Relaxed surfaces of Ba3Ho2O5Cl2 (I4/mmm)

Miller indices refer to the conventional cell with roughly a = 4.4 Å, c = 24.8 Å. A slab's termination, or an adsorbate's site, needn't be the most stable one. Unless it was free, the lattice is the bulk crystal's, which may come from another functional.

A (001) slab (3 Ba, 2 Cl, 2 Ho and 5 O atoms), relaxed in r2SCAN:
12
Lattice="4.4026 0 0 0 4.4026 0 0 0 25.9881" pbc="T T F"
Cl 0 0 7.901
Ba 2.201 2.201 8.991
O 2.201 0 10.605
O 0 2.201 10.605
Ho 0 0 10.877
O 0 0 12.994
Ba 2.201 2.201 12.994
Ho 0 0 15.111
O 2.201 0 15.383
O 0 2.201 15.383
Ba 2.201 2.201 16.997
Cl 0 0 18.087
